Relaxed structures from a DFT study of CHCHCHCCHCO adsorbed on Ir(111)

They can include metastable forms and reference structures, such as a clean host or a free molecule. Learned potentials proposed many of the starting structures, and made any amorphous part.

A slab (C6H4Ir96O), relaxed in rev-vdW-DF2 with the first 64 atoms held:
107
Lattice="10.9144 0 0 -5.4572 9.4522 0 0 0 27.5" pbc="T T F"
Ir 1.364 0.788 6
Ir 4.093 0.788 6
Ir 6.822 0.788 6
Ir 9.55 0.788 6
Ir 0 3.151 6
Ir 2.729 3.151 6
Ir 5.457 3.151 6
Ir 8.186 3.151 6
Ir -1.364 5.514 6
Ir 1.364 5.514 6
Ir 4.093 5.514 6
Ir 6.822 5.514 6
Ir -2.729 7.877 6
Ir 0 7.877 6
Ir 2.729 7.877 6
Ir 5.457 7.877 6
Ir 0 0 8.228
Ir 2.729 0 8.228
Ir 5.457 0 8.228
Ir 8.186 0 8.228
Ir -1.364 2.363 8.228
Ir 1.364 2.363 8.228
Ir 4.093 2.363 8.228
Ir 6.822 2.363 8.228
Ir -2.729 4.726 8.228
Ir 0 4.726 8.228
Ir 2.729 4.726 8.228
Ir 5.457 4.726 8.228
Ir -4.093 7.089 8.228
Ir -1.364 7.089 8.228
Ir 1.364 7.089 8.228
Ir 4.093 7.089 8.228
Ir 0 1.575 10.456
Ir 2.729 1.575 10.456
Ir 5.457 1.575 10.456
Ir 8.186 1.575 10.456
Ir -1.364 3.938 10.456
Ir 1.364 3.938 10.456
Ir 4.093 3.938 10.456
Ir 6.822 3.938 10.456
Ir -2.729 6.301 10.456
Ir 0 6.301 10.456
Ir 2.729 6.301 10.456
Ir 5.457 6.301 10.456
Ir -4.093 8.665 10.456
Ir -1.364 8.665 10.456
Ir 1.364 8.665 10.456
Ir 4.093 8.665 10.456
Ir 1.364 0.788 12.684
Ir 4.093 0.788 12.684
Ir 6.822 0.788 12.684
Ir 9.55 0.788 12.684
Ir 0 3.151 12.684
Ir 2.729 3.151 12.684
Ir 5.457 3.151 12.684
Ir 8.186 3.151 12.684
Ir -1.364 5.514 12.684
Ir 1.364 5.514 12.684
Ir 4.093 5.514 12.684
Ir 6.822 5.514 12.684
Ir -2.729 7.877 12.684
Ir 0 7.877 12.684
Ir 2.729 7.877 12.684
Ir 5.457 7.877 12.684
Ir 8.179 0.002 14.909
Ir 6.83 2.348 14.921
Ir -1.363 2.365 14.893
Ir 1.369 2.36 14.904
Ir 4.11 2.352 14.91
Ir -2.716 4.735 14.914
Ir 0.005 4.734 14.895
Ir 2.732 4.723 14.9
Ir 5.471 4.718 14.891
Ir -4.08 7.086 14.894
Ir -1.361 7.093 14.916
Ir 1.354 7.078 14.914
Ir 4.096 7.086 14.91
Ir -5.451 9.441 14.902
Ir -2.718 9.446 14.897
Ir 0.008 9.449 14.906
Ir 0.015 1.554 17.074
Ir 2.72 1.58 17.067
Ir -1.34 3.882 17.052
Ir 1.387 3.917 17.077
Ir 4.109 3.935 17.074
Ir 6.817 3.956 17.075
Ir 2.759 6.271 17.083
Ir 5.489 6.287 17.075
Ir 1.458 8.604 17.133
Ir -4.078 8.654 17.072
Ir -1.383 8.687 17.113
Ir 4.131 8.651 17.088
Ir 5.451 1.609 17.177
Ir 8.222 1.562 17.205
Ir -2.728 6.296 17.211
Ir 0.041 6.273 17.221
C 0.42 9.243 18.742
C -1.496 5.995 18.795
C 7.512 1.656 19.136
C -0.722 8.416 19.125
C 6.104 1.138 19.208
C -0.492 6.937 19.215
H -1.561 5.05 19.362
H -1.422 8.831 19.867
H 5.503 1.529 20.041
H 0.225 6.601 19.978
O 8.103 2.175 20.053

A slab (C6H4Ir96O), relaxed in rev-vdW-DF2 with the first 64 atoms held:
107
Lattice="10.9144 0 0 -5.4572 9.4522 0 0 0 27.5" pbc="T T F"
Ir 1.364 0.788 6
Ir 4.093 0.788 6
Ir 6.822 0.788 6
Ir 9.55 0.788 6
Ir 0 3.151 6
Ir 2.729 3.151 6
Ir 5.457 3.151 6
Ir 8.186 3.151 6
Ir -1.364 5.514 6
Ir 1.364 5.514 6
Ir 4.093 5.514 6
Ir 6.822 5.514 6
Ir -2.729 7.877 6
Ir 0 7.877 6
Ir 2.729 7.877 6
Ir 5.457 7.877 6
Ir 0 0 8.228
Ir 2.729 0 8.228
Ir 5.457 0 8.228
Ir 8.186 0 8.228
Ir -1.364 2.363 8.228
Ir 1.364 2.363 8.228
Ir 4.093 2.363 8.228
Ir 6.822 2.363 8.228
Ir -2.729 4.726 8.228
Ir 0 4.726 8.228
Ir 2.729 4.726 8.228
Ir 5.457 4.726 8.228
Ir -4.093 7.089 8.228
Ir -1.364 7.089 8.228
Ir 1.364 7.089 8.228
Ir 4.093 7.089 8.228
Ir 0 1.575 10.456
Ir 2.729 1.575 10.456
Ir 5.457 1.575 10.456
Ir 8.186 1.575 10.456
Ir -1.364 3.938 10.456
Ir 1.364 3.938 10.456
Ir 4.093 3.938 10.456
Ir 6.822 3.938 10.456
Ir -2.729 6.301 10.456
Ir 0 6.301 10.456
Ir 2.729 6.301 10.456
Ir 5.457 6.301 10.456
Ir -4.093 8.665 10.456
Ir -1.364 8.665 10.456
Ir 1.364 8.665 10.456
Ir 4.093 8.665 10.456
Ir 1.364 0.788 12.684
Ir 4.093 0.788 12.684
Ir 6.822 0.788 12.684
Ir 9.55 0.788 12.684
Ir 0 3.151 12.684
Ir 2.729 3.151 12.684
Ir 5.457 3.151 12.684
Ir 8.186 3.151 12.684
Ir -1.364 5.514 12.684
Ir 1.364 5.514 12.684
Ir 4.093 5.514 12.684
Ir 6.822 5.514 12.684
Ir -2.729 7.877 12.684
Ir 0 7.877 12.684
Ir 2.729 7.877 12.684
Ir 5.457 7.877 12.684
Ir 0.006 0 14.909
Ir 5.457 0.002 14.891
Ir 8.194 0.008 14.906
Ir 1.364 2.348 14.893
Ir -1.35 2.367 14.904
Ir 4.085 2.36 14.903
Ir 6.833 2.365 14.928
Ir -2.721 4.722 14.907
Ir 0.004 4.715 14.885
Ir 2.73 4.721 14.896
Ir 5.482 4.722 14.944
Ir -1.369 7.082 14.887
Ir 1.366 7.084 14.894
Ir 4.106 7.094 14.919
Ir 6.812 7.084 14.899
Ir -2.754 9.434 14.925
Ir 8.133 1.532 17.127
Ir 2.727 1.572 17.078
Ir 5.419 1.554 17.074
Ir 1.36 3.926 17.071
Ir 4.08 3.935 17.084
Ir 6.784 3.957 17.138
Ir -2.669 6.306 17.055
Ir 0.006 6.279 17.07
Ir 2.707 6.281 17.079
Ir 1.327 8.635 17.07
Ir 4.045 8.628 17.103
Ir -1.341 8.657 17.075
Ir 0.05 1.591 17.157
Ir -1.343 3.934 17.17
Ir 5.412 6.293 17.195
Ir -4.049 8.642 17.229
C 9.878 1.024 18.764
C 8.534 3.182 18.762
C 6.291 7.196 18.793
C 4.584 9.065 19.125
C 8.764 1.816 19.228
O 7.486 3.827 19.183
C 5.98 8.531 19.221
H 7.062 6.647 19.36
H 3.873 8.64 19.852
H 8.108 1.442 20.025
H -4.287 8.986 19.985

A slab (C6H4Ir96O), relaxed in rev-vdW-DF2 with the first 64 atoms held:
107
Lattice="10.9144 0 0 -5.4572 9.4522 0 0 0 27.5" pbc="T T F"
Ir 1.364 0.788 6
Ir 4.093 0.788 6
Ir 6.822 0.788 6
Ir 9.55 0.788 6
Ir 0 3.151 6
Ir 2.729 3.151 6
Ir 5.457 3.151 6
Ir 8.186 3.151 6
Ir -1.364 5.514 6
Ir 1.364 5.514 6
Ir 4.093 5.514 6
Ir 6.822 5.514 6
Ir -2.729 7.877 6
Ir 0 7.877 6
Ir 2.729 7.877 6
Ir 5.457 7.877 6
Ir 0 0 8.228
Ir 2.729 0 8.228
Ir 5.457 0 8.228
Ir 8.186 0 8.228
Ir -1.364 2.363 8.228
Ir 1.364 2.363 8.228
Ir 4.093 2.363 8.228
Ir 6.822 2.363 8.228
Ir -2.729 4.726 8.228
Ir 0 4.726 8.228
Ir 2.729 4.726 8.228
Ir 5.457 4.726 8.228
Ir -4.093 7.089 8.228
Ir -1.364 7.089 8.228
Ir 1.364 7.089 8.228
Ir 4.093 7.089 8.228
Ir 0 1.575 10.456
Ir 2.729 1.575 10.456
Ir 5.457 1.575 10.456
Ir 8.186 1.575 10.456
Ir -1.364 3.938 10.456
Ir 1.364 3.938 10.456
Ir 4.093 3.938 10.456
Ir 6.822 3.938 10.456
Ir -2.729 6.301 10.456
Ir 0 6.301 10.456
Ir 2.729 6.301 10.456
Ir 5.457 6.301 10.456
Ir -4.093 8.665 10.456
Ir -1.364 8.665 10.456
Ir 1.364 8.665 10.456
Ir 4.093 8.665 10.456
Ir 1.364 0.788 12.684
Ir 4.093 0.788 12.684
Ir 6.822 0.788 12.684
Ir 9.55 0.788 12.684
Ir 0 3.151 12.684
Ir 2.729 3.151 12.684
Ir 5.457 3.151 12.684
Ir 8.186 3.151 12.684
Ir -1.364 5.514 12.684
Ir 1.364 5.514 12.684
Ir 4.093 5.514 12.684
Ir 6.822 5.514 12.684
Ir -2.729 7.877 12.684
Ir 0 7.877 12.684
Ir 2.729 7.877 12.684
Ir 5.457 7.877 12.684
Ir -0.004 0.006 14.898
Ir 8.186 0.023 14.916
Ir -1.353 2.368 14.92
Ir 1.359 2.356 14.887
Ir 4.094 2.359 14.898
Ir 6.838 2.369 14.916
Ir -2.721 4.721 14.93
Ir -0.012 4.715 14.9
Ir 2.718 4.715 14.902
Ir 5.473 4.714 14.909
Ir -4.079 7.075 14.914
Ir -1.373 7.075 14.899
Ir 1.354 7.082 14.901
Ir 4.102 7.086 14.906
Ir -2.734 9.442 14.887
Ir 0.004 9.448 14.893
Ir 5.422 1.545 17.077
Ir 2.727 1.565 17.072
Ir 1.36 3.929 17.074
Ir 4.068 3.926 17.075
Ir 6.754 3.93 17.146
Ir 0.007 6.286 17.075
Ir 2.721 6.288 17.08
Ir 5.434 6.297 17.081
Ir 1.351 8.643 17.074
Ir 4.088 8.617 17.065
Ir -4.089 8.676 17.065
Ir -1.359 8.665 17.063
Ir 8.174 1.503 17.174
Ir 0.027 1.55 17.2
Ir -1.345 3.955 17.168
Ir -2.735 6.332 17.193
C 8.522 3.208 18.736
C -0.62 1.47 19.14
C 8.85 1.877 19.196
C -3.087 6.31 19.157
C 7.3 3.862 19.252
H -3.003 7.249 19.717
H 6.674 3.174 19.837
C 7.352 5.21 19.809
H 8.274 1.437 20.023
O 0.017 1.065 20.081
H 6.97 5.32 20.833

A slab (C6H4Ir96O), relaxed in rev-vdW-DF2 with the first 64 atoms held:
107
Lattice="10.9144 0 0 -5.4572 9.4522 0 0 0 27.5" pbc="T T F"
Ir 1.364 0.788 6
Ir 4.093 0.788 6
Ir 6.822 0.788 6
Ir 9.55 0.788 6
Ir 0 3.151 6
Ir 2.729 3.151 6
Ir 5.457 3.151 6
Ir 8.186 3.151 6
Ir -1.364 5.514 6
Ir 1.364 5.514 6
Ir 4.093 5.514 6
Ir 6.822 5.514 6
Ir -2.729 7.877 6
Ir 0 7.877 6
Ir 2.729 7.877 6
Ir 5.457 7.877 6
Ir 0 0 8.228
Ir 2.729 0 8.228
Ir 5.457 0 8.228
Ir 8.186 0 8.228
Ir -1.364 2.363 8.228
Ir 1.364 2.363 8.228
Ir 4.093 2.363 8.228
Ir 6.822 2.363 8.228
Ir -2.729 4.726 8.228
Ir 0 4.726 8.228
Ir 2.729 4.726 8.228
Ir 5.457 4.726 8.228
Ir -4.093 7.089 8.228
Ir -1.364 7.089 8.228
Ir 1.364 7.089 8.228
Ir 4.093 7.089 8.228
Ir 0 1.575 10.456
Ir 2.729 1.575 10.456
Ir 5.457 1.575 10.456
Ir 8.186 1.575 10.456
Ir -1.364 3.938 10.456
Ir 1.364 3.938 10.456
Ir 4.093 3.938 10.456
Ir 6.822 3.938 10.456
Ir -2.729 6.301 10.456
Ir 0 6.301 10.456
Ir 2.729 6.301 10.456
Ir 5.457 6.301 10.456
Ir -4.093 8.665 10.456
Ir -1.364 8.665 10.456
Ir 1.364 8.665 10.456
Ir 4.093 8.665 10.456
Ir 1.364 0.788 12.684
Ir 4.093 0.788 12.684
Ir 6.822 0.788 12.684
Ir 9.55 0.788 12.684
Ir 0 3.151 12.684
Ir 2.729 3.151 12.684
Ir 5.457 3.151 12.684
Ir 8.186 3.151 12.684
Ir -1.364 5.514 12.684
Ir 1.364 5.514 12.684
Ir 4.093 5.514 12.684
Ir 6.822 5.514 12.684
Ir -2.729 7.877 12.684
Ir 0 7.877 12.684
Ir 2.729 7.877 12.684
Ir 5.457 7.877 12.684
Ir 0.004 0.02 14.907
Ir 2.733 0.014 14.889
Ir 5.464 0.009 14.888
Ir 8.196 0.01 14.897
Ir 9.553 2.35 14.912
Ir 1.359 2.357 14.907
Ir 4.077 2.352 14.925
Ir 6.834 2.36 14.904
Ir -2.7 4.707 14.913
Ir 0.01 4.704 14.926
Ir 2.719 4.713 14.906
Ir 5.462 4.717 14.892
Ir -4.084 7.108 14.911
Ir -1.355 7.087 14.896
Ir 1.37 7.09 14.89
Ir 4.093 7.099 14.897
Ir 5.462 1.564 17.08
Ir 1.411 4.007 17.149
Ir 4.125 3.958 17.065
Ir 6.795 3.965 17.065
Ir -2.713 6.302 17.07
Ir 0.015 6.344 17.078
Ir 2.747 6.309 17.073
Ir 5.466 6.303 17.071
Ir -4.072 8.602 17.073
Ir -1.322 8.649 17.07
Ir 4.075 8.637 17.077
Ir 1.376 8.673 17.077
Ir 2.8 1.592 17.229
Ir 8.165 1.574 17.216
Ir -1.396 3.978 17.162
Ir -0.023 1.483 17.278
C 1.392 0.902 18.664
C -0.185 2.903 18.723
C 8.363 2.265 19.148
C 2.031 2.087 19.22
C -1.464 3.306 19.222
C 1.167 3.293 19.16
H -4.036 9.413 19.256
H 1.294 4.058 19.936
H 2.79 2.012 20.004
H -1.543 4.035 20.039
O 7.665 1.949 20.082

A slab (C6H4Ir96O), relaxed in rev-vdW-DF2 with the first 64 atoms held:
107
Lattice="10.9144 0 0 -5.4572 9.4522 0 0 0 27.5" pbc="T T F"
Ir 1.364 0.788 6
Ir 4.093 0.788 6
Ir 6.822 0.788 6
Ir 9.55 0.788 6
Ir 0 3.151 6
Ir 2.729 3.151 6
Ir 5.457 3.151 6
Ir 8.186 3.151 6
Ir -1.364 5.514 6
Ir 1.364 5.514 6
Ir 4.093 5.514 6
Ir 6.822 5.514 6
Ir -2.729 7.877 6
Ir 0 7.877 6
Ir 2.729 7.877 6
Ir 5.457 7.877 6
Ir 0 0 8.228
Ir 2.729 0 8.228
Ir 5.457 0 8.228
Ir 8.186 0 8.228
Ir -1.364 2.363 8.228
Ir 1.364 2.363 8.228
Ir 4.093 2.363 8.228
Ir 6.822 2.363 8.228
Ir -2.729 4.726 8.228
Ir 0 4.726 8.228
Ir 2.729 4.726 8.228
Ir 5.457 4.726 8.228
Ir -4.093 7.089 8.228
Ir -1.364 7.089 8.228
Ir 1.364 7.089 8.228
Ir 4.093 7.089 8.228
Ir 0 1.575 10.456
Ir 2.729 1.575 10.456
Ir 5.457 1.575 10.456
Ir 8.186 1.575 10.456
Ir -1.364 3.938 10.456
Ir 1.364 3.938 10.456
Ir 4.093 3.938 10.456
Ir 6.822 3.938 10.456
Ir -2.729 6.301 10.456
Ir 0 6.301 10.456
Ir 2.729 6.301 10.456
Ir 5.457 6.301 10.456
Ir -4.093 8.665 10.456
Ir -1.364 8.665 10.456
Ir 1.364 8.665 10.456
Ir 4.093 8.665 10.456
Ir 1.364 0.788 12.684
Ir 4.093 0.788 12.684
Ir 6.822 0.788 12.684
Ir 9.55 0.788 12.684
Ir 0 3.151 12.684
Ir 2.729 3.151 12.684
Ir 5.457 3.151 12.684
Ir 8.186 3.151 12.684
Ir -1.364 5.514 12.684
Ir 1.364 5.514 12.684
Ir 4.093 5.514 12.684
Ir 6.822 5.514 12.684
Ir -2.729 7.877 12.684
Ir 0 7.877 12.684
Ir 2.729 7.877 12.684
Ir 5.457 7.877 12.684
Ir 0.015 0.009 14.897
Ir 2.74 0.006 14.922
Ir 5.443 0.012 14.909
Ir 8.177 -0.001 14.894
Ir 1.405 2.341 14.945
Ir 4.098 2.36 14.918
Ir 6.812 2.362 14.887
Ir 9.55 2.359 14.894
Ir 0.004 4.72 14.901
Ir 2.729 4.709 14.895
Ir 5.45 4.727 14.898
Ir 8.177 4.73 14.895
Ir -4.083 7.093 14.894
Ir -1.361 7.117 14.92
Ir 1.36 7.089 14.893
Ir 4.096 7.084 14.885
Ir -0.048 1.597 17.071
Ir 5.507 1.587 17.141
Ir 8.174 1.576 17.069
Ir -1.373 3.934 17.074
Ir 6.83 3.938 17.066
Ir 1.335 3.953 17.083
Ir -2.732 6.262 17.059
Ir 0.017 6.273 17.075
Ir 2.732 6.313 17.068
Ir 5.462 6.316 17.065
Ir 1.402 8.642 17.073
Ir -4.146 8.659 17.125
Ir 4.078 8.659 17.067
Ir 4.091 3.975 17.156
Ir -1.331 8.562 17.254
Ir 2.663 1.583 17.495
C 1.981 0.046 18.832
C 4.457 1.325 18.817
C 3.871 3.74 19.161
C -2.289 8.73 19.26
C -1.016 9.369 19.251
C 3.572 2.297 19.39
H 1.248 0.339 19.596
H -2.435 7.796 19.814
H -0.158 8.956 19.788
O 3.894 4.582 20.029
H 3.023 2.056 20.31
